Relaxed surfaces of Tb2O3 (C2/m)

Miller indices refer to the conventional cell with roughly a = 14.0 Å, b = 3.5 Å, c = 8.7 Å, beta = 100.1°. A slab's termination, or an adsorbate's site, needn't be the most stable one. Unless it was free, the lattice is the bulk crystal's, which may come from another functional.

A (20-1) slab (18 O and 12 Tb atoms), relaxed in r2SCAN:
30
Lattice="3.5146 0 0 1.7573 10.1349 0 0 0 25.967" pbc="T T F"
O 3.515 1.213 7.783
O 3.515 7.978 7.754
Tb 1.757 9.13 8.394
Tb 1.757 2.218 8.608
O 1.757 4.607 8.694
Tb 3.515 6.003 8.87
O 1.757 7.428 9.929
O 1.757 0.101 9.988
O 3.515 2.809 10.234
O 3.515 5.538 11.172
Tb 1.757 4.095 11.324
Tb 3.515 0.929 11.464
Tb 3.515 7.852 11.472
O 1.757 9.033 12.299
O 1.757 1.94 12.417
O 1.757 4.411 13.55
O 3.515 7.453 13.668
Tb 3.515 5.422 14.503
Tb 1.757 8.634 14.496
Tb 1.757 2.256 14.643
O 3.515 0.814 14.796
O 3.515 3.542 15.733
O 1.757 6.25 15.979
O 3.515 9.058 16.038
Tb 3.515 0.349 17.097
O 1.757 1.744 17.273
Tb 1.757 4.133 17.359
Tb 3.515 7.356 17.573
O 3.515 5.138 18.184
O 1.757 8.508 18.213

A (11-2) slab (36 O and 24 Tb atoms), relaxed in r2SCAN:
60
Lattice="7.2095 0 0 -3.1758 10.6882 0 0 0 26.0205" pbc="T T F"
O 2.749 6.015 8.038
O 1.553 2.312 8.163
O -2.714 9.494 8.214
Tb 2.71 8.176 8.574
Tb -0.12 0.904 8.678
Tb 1.231 4.467 8.698
O 1.843 10.677 8.813
O 5.697 3.06 9.037
O -0.454 6.286 9.113
Tb 3.53 1.764 9.166
Tb 4.677 5.274 9.182
Tb -1.101 8.586 9.454
O 3.072 3.892 9.752
O 4.245 7.397 9.857
O -0.695 10.683 10.181
O 1.348 8.207 10.339
O 6.858 0.895 10.836
O 0.693 4.298 10.878
Tb 1.653 10.295 11.18
Tb 6.172 2.956 11.306
Tb 0.264 6.439 11.389
O 4.142 1.942 11.465
O 5.024 5.138 11.62
O -1.224 8.307 11.787
Tb 2.643 3.827 11.904
Tb 3.92 7.353 12.012
Tb 1.306 0.02 12.099
O 2.226 6.002 12.399
O 3.342 9.428 12.461
O 1.63 2.07 12.922
O 0.44 10.272 13.098
O 5.937 2.914 13.56
O -0.157 6.339 13.622
Tb 3.939 1.633 13.922
Tb 5.359 4.989 14.008
Tb -0.574 8.515 14.117
O 3.293 4.035 14.233
O 4.255 7.204 14.4
Tb 1.805 5.903 14.632
O -2.073 10.4 14.555
Tb 3.107 9.385 14.714
Tb 0.416 2.047 14.84
O 1.376 8.044 15.143
O 5.597 0.758 15.184
O 0.722 4.134 15.682
O 2.764 1.659 15.839
O 5.034 4.945 16.163
O -1.003 8.45 16.268
Tb 3.171 3.756 16.566
Tb 4.602 7.067 16.838
O 2.523 6.055 16.907
Tb -1.46 10.577 16.855
O 3.582 9.281 16.984
O 0.226 1.665 17.208
Tb 5.365 0.749 17.343
Tb 0.839 7.875 17.322
Tb -0.641 4.165 17.446
O 4.783 2.847 17.807
O 0.517 10.029 17.857
O -0.68 6.327 17.983

A (401) slab (36 O and 24 Tb atoms), relaxed in r2SCAN:
60
Lattice="3.5146 0 0 -1.7573 19.7665 0 0 0 27.1144" pbc="T T F"
O 0 17.631 8.015
O 0 4.281 8.176
O 1.757 11.134 8.478
O 0 14.641 8.47
Tb 1.757 16.412 8.644
Tb 0 9.894 8.927
Tb 1.757 3.298 9.004
O 1.757 8.116 9.05
Tb 0 6.349 9.224
Tb 1.757 13.251 9.225
O 0 1.337 9.345
Tb 0 19.389 9.316
O 1.757 5.276 9.975
O 1.757 18.229 9.991
O 0 12.679 10.563
O 1.757 15.342 10.783
O 0 9.673 11.048
O 1.757 2.953 11.303
O 0 6.811 11.431
Tb 0 1.644 11.728
Tb 1.757 8.362 11.763
O 0 19.726 11.838
Tb 0 14.629 11.985
Tb 1.757 17.878 12.143
Tb 1.757 5.134 12.197
Tb 0 11.43 12.454
O 1.757 12.999 12.784
O 0 16.76 12.77
O 1.757 10.136 13.176
O 0 4.56 13.433
O 1.757 7.093 13.682
O 0 1.518 13.939
O 0 14.66 14.345
O 1.757 18.421 14.33
Tb 1.757 0.223 14.661
Tb 0 6.519 14.917
Tb 1.757 13.542 14.971
Tb 0 16.791 15.13
O 0 11.693 15.276
Tb 0 3.291 15.351
Tb 1.757 10.009 15.386
O 1.757 4.842 15.684
O 0 8.7 15.812
O 1.757 1.98 16.066
O 1.757 16.078 16.331
O 0 18.741 16.552
O 0 6.377 17.14
O 1.757 13.19 17.123
O 1.757 10.317 17.77
Tb 0 12.031 17.799
Tb 1.757 5.304 17.891
Tb 1.757 18.169 17.89
O 0 3.537 18.065
Tb 0 8.355 18.11
Tb 1.757 1.759 18.187
Tb 1.757 15.008 18.471
O 0 0.519 18.636
O 0 16.779 18.644
O 1.757 7.373 18.938
O 0 13.788 19.099

A (110) slab (36 O and 24 Tb atoms), relaxed in r2SCAN with the first 28 atoms held:
60
Lattice="7.2095 0 0 -1.4624 8.5308 0 0 0 29.8747" pbc="T T F"
O 0.467 2.249 11.968
O 0.096 8.107 12.128
O 1.018 5.147 12.232
Tb 2.078 7.166 12.585
Tb 3.344 4.174 12.775
O 5.039 2.717 13.138
O 4.462 8.31 13.235
O 5.348 5.373 13.331
Tb -0.167 3.916 13.694
Tb 1.099 0.924 13.884
O 2.159 2.943 14.237
O 1.618 8.514 14.342
O 2.71 5.842 14.501
Tb 4.772 1.308 14.824
Tb 4.758 6.636 15.05
O 6.82 2.102 15.374
O -0.76 7.96 15.533
O 0.161 5 15.637
Tb 1.221 7.019 15.991
Tb 2.487 4.027 16.18
O 4.182 2.57 16.544
O 3.605 8.164 16.64
O 4.491 5.227 16.736
Tb 6.186 3.769 17.1
Tb 0.243 0.777 17.289
O 1.302 2.797 17.643
O 0.762 8.367 17.747
O 1.853 5.695 17.906
O 4.326 6.388 7.972
Tb -0.982 7.266 8.461
O 0.875 8.454 8.59
O 1.872 5.288 8.924
Tb 2.66 7.264 9.088
Tb 4.203 4.556 9.413
O 5.872 3.109 9.76
O -0.971 5.753 9.943
O 6.918 0.013 10.015
Tb 0.625 4.194 10.302
Tb 1.956 1.042 10.507
O 2.909 3.118 10.683
O 3.934 0.112 10.905
O 3.568 5.962 11.108
Tb 5.64 1.558 11.25
Tb 5.548 6.882 11.729
Tb 3.981 1.061 18.146
Tb 3.89 6.385 18.625
O 5.962 1.981 18.766
O 5.596 7.832 18.97
O -0.589 4.826 19.192
Tb 0.365 6.901 19.368
Tb 1.695 3.749 19.573
O 3.291 2.19 19.932
O 2.612 7.931 19.86
O 3.658 4.834 20.114
Tb 5.327 3.387 20.462
Tb 6.87 0.68 20.787
O 0.448 2.655 20.95
O -0.017 8.02 21.285
Tb 3.302 0.677 21.413
O 5.204 1.556 21.903

A (11-3) slab (45 O and 30 Tb atoms), relaxed in r2SCAN:
75
Lattice="7.2095 0 0 3.177 13.0318 0 0 0 25.753" pbc="T T F"
O 1.577 2.837 7.766
O 7.004 6.892 8.031
Tb 6.449 9.193 8.004
Tb 8.139 4.915 8.102
O 4.444 8.188 8.103
O 6.673 11.313 8.101
Tb 4.919 6.065 8.397
O 3.481 12.549 8.449
O 6.062 4.019 8.541
Tb 7.211 1.614 8.732
O 3.064 4.929 8.806
Tb 3.5 2.594 8.895
O 5.032 0.967 9.045
O 8.539 9.199 9.099
Tb 8.74 11.521 9.088
Tb 5.241 11.956 9.68
O 2.215 1.155 10.067
Tb 3.635 8.742 10.093
O 7.964 5.345 10.223
O 5.86 9.439 10.151
Tb 7.516 7.575 10.31
O 3.318 10.849 10.499
O 5.057 6.341 10.571
O 6.838 2.127 10.848
Tb 6.204 4.203 10.924
O 7.571 11.824 10.942
O 4.115 3.281 11.028
Tb 2.744 5.195 11.154
O 2.297 7.394 11.225
Tb 4.869 0.918 11.39
Tb 1.348 1.468 12.108
Tb 6.547 10.255 12.298
O 7.077 7.997 12.428
O 5.139 12.184 12.38
O 1.661 3.667 12.561
O 6.565 0.275 12.727
Tb 3.173 11.121 12.673
O 4.211 9.025 12.877
O 5.89 4.743 13.026
Tb 5.249 6.929 13.08
O 3.584 1.351 13.192
O 8.555 10.053 13.325
O 3.283 5.867 13.373
Tb 9.085 7.795 13.455
Tb 3.897 3.551 13.645
Tb 7.586 4.101 14.363
O 6.125 10.656 14.528
Tb 5.678 12.855 14.599
O 1.13 1.737 14.725
Tb 6.251 0.815 14.829
O 8.06 6.226 14.811
O 5.617 2.891 14.905
O 3.365 11.709 15.182
O 5.104 7.201 15.254
Tb 8.115 10.476 15.443
O 7.668 12.706 15.53
O 2.562 8.611 15.602
O 3.03 3.863 15.686
Tb 4.787 9.308 15.66
Tb 3.182 6.094 16.073
O 7.422 4.052 16.708
Tb 6.892 6.529 16.665
O 7.092 8.851 16.654
O 2.181 0.089 16.947
Tb 1.745 2.425 16.858
Tb 5.243 3.405 17.021
O 6.393 0.999 17.212
O 4.941 5.501 17.304
Tb 3.503 11.985 17.356
O 3.978 9.862 17.65
Tb 4.316 0.104 17.651
O 1.75 6.737 17.652
Tb 9.183 8.857 17.749
O 8.628 11.158 17.722
O 3.668 2.181 17.987

A (312) slab (45 O and 30 Tb atoms), relaxed in r2SCAN:
75
Lattice="8.7569 0 0 3.0279 10.7311 0 0 0 26.3033" pbc="T T F"
O 10.461 8.986 7.758
O 2.95 5.035 7.896
O 8.862 5.082 8.03
Tb 10.248 6.814 8.052
Tb 1.489 3.352 8.356
O 4.119 0.621 8.522
Tb 5.085 2.512 8.502
O 6.728 1.229 8.769
O 1.053 0.963 9.001
Tb 8.845 9.956 9.015
Tb 3.427 9.507 9.106
O 6.008 6.769 9.578
Tb 4.262 5.531 9.684
O 2.894 7.3 9.687
O 8.738 7.565 9.726
O 3.213 3.037 9.755
Tb 7.808 5.379 9.943
O 6.028 3.852 10.021
O 9.175 3.529 10.197
Tb 8.124 1.637 10.425
Tb 2.93 0.806 10.451
O 10.684 9.943 10.722
O 4.94 9.512 10.751
O 7.677 10.072 10.936
Tb 6.623 8.101 11.232
Tb 10.252 7.597 11.43
Tb 2.037 3.716 11.82
O 3.734 5.191 11.784
O 9.434 5.591 11.766
O 1.061 1.395 11.976
O 6.933 1.826 12.281
O 3.954 2.023 12.331
Tb 5.6 3.637 12.335
O 6.497 5.902 12.278
Tb 8.925 10.656 12.677
Tb 3.935 9.904 12.772
O 2.899 7.909 13.087
O 8.611 8.173 13.152
O 5.566 8.437 13.216
Tb 4.53 6.442 13.532
Tb 8.297 5.691 13.627
Tb 8.593 1.978 13.968
O 1.483 3.592 13.973
O 7.261 3.79 14.023
O 10.725 10.445 14.026
O 4.375 4.221 14.327
O 4.76 0.024 14.537
O 1.703 0.424 14.519
Tb 3.4 1.899 14.484
Tb 6.969 8.749 14.873
Tb 10.598 8.245 15.072
O 9.545 6.275 15.368
O 6.538 6.403 15.581
O 3.525 6.835 15.553
Tb 6.069 3.978 15.878
Tb 2.507 4.809 15.852
O 5.018 2.087 16.107
O 8.166 1.764 16.282
Tb 6.386 0.236 16.36
O 2.224 2.578 16.549
Tb 1.175 0.084 16.619
O 8.483 8.781 16.578
O 5.571 9.047 16.617
O 11.213 9.577 16.725
Tb 5.037 6.84 17.197
O 4.384 4.652 17.303
Tb 8.377 6.391 17.288
O 7.465 4.386 17.534
Tb 9.109 3.103 17.802
O 10.075 4.995 17.782
Tb 3.948 2.263 17.948
O 5.331 0.534 18.273
Tb 6.974 9.533 18.251
O 2.487 0.58 18.408
O 6.761 7.36 18.546

A (31-2) slab (45 O and 30 Tb atoms), relaxed in r2SCAN:
75
Lattice="8.7569 0 0 3.321 9.7352 0 0 0 27.3233" pbc="T T F"
Tb 5.682 4.05 7.811
O 7.248 5.426 8.061
O 4.512 5.871 8.155
Tb 2.697 7.387 8.336
O 10.22 9.154 8.416
O 10.511 5.458 8.603
Tb 6.241 7.186 8.941
O 7.313 9.055 8.886
O 4.332 8.953 9.006
Tb 8.291 1.005 9.061
O 7.087 2.899 9.052
O 4.332 3.121 9.311
Tb 3.059 1.152 9.566
O 1.135 2.468 9.608
Tb 8.788 4.657 9.558
Tb 3.456 5.016 10.183
Tb 9.015 8.712 10.279
O 11.044 7.348 10.538
O 7.989 6.642 10.587
O 5.095 6.692 10.747
O 4.708 0.853 11.039
O 7.703 0.73 11.143
Tb 6 2.63 11.056
O 2.041 0.574 11.447
Tb 4.083 8.52 11.361
O 1.686 4.586 11.459
O 7.688 3.879 11.944
O 4.868 4.333 11.863
Tb 0.904 2.509 11.95
Tb 6.543 5.978 12.259
Tb 10.136 6.504 12.591
O 8.809 8.51 12.816
Tb 3.659 0.341 12.959
O 2.94 8.153 13.21
O 5.963 7.971 13.27
Tb 7.111 0.239 13.484
O 2.548 2.261 13.48
O 5.583 2.034 13.662
O 8.618 1.807 13.844
Tb 4.055 3.829 13.839
O 2.79 5.651 14.113
O 8.524 5.833 14.054
Tb 7.507 3.728 14.364
O 5.677 5.294 14.507
Tb 4.351 7.3 14.732
Tb 7.944 7.826 15.064
O 3.478 0.19 15.379
Tb 1.505 1.559 15.373
O 9.619 9.471 15.461
O 9.125 3.494 15.877
O 4.044 9.218 15.865
Tb 10.404 5.284 15.963
O 3.463 3.339 16.18
Tb 5.166 1.439 16.267
O 6.458 3.216 16.285
O 9.392 7.112 16.577
O 6.498 7.162 16.737
O 3.443 6.456 16.786
Tb 5.472 5.092 17.044
Tb 11.031 8.788 17.141
O 1.274 1.601 17.715
Tb 8.107 2.916 17.758
Tb 5.699 9.147 17.766
O 6.834 0.947 18.012
O 4.079 1.17 18.271
Tb 2.875 3.063 18.262
O 10.154 4.851 18.318
O 7.174 4.749 18.437
Tb 8.245 6.618 18.382
O 3.976 8.346 18.72
O 4.267 4.65 18.907
Tb 3.032 6.417 18.987
O 9.975 7.933 19.169
O 7.238 8.378 19.263
Tb 5.484 0.019 19.512
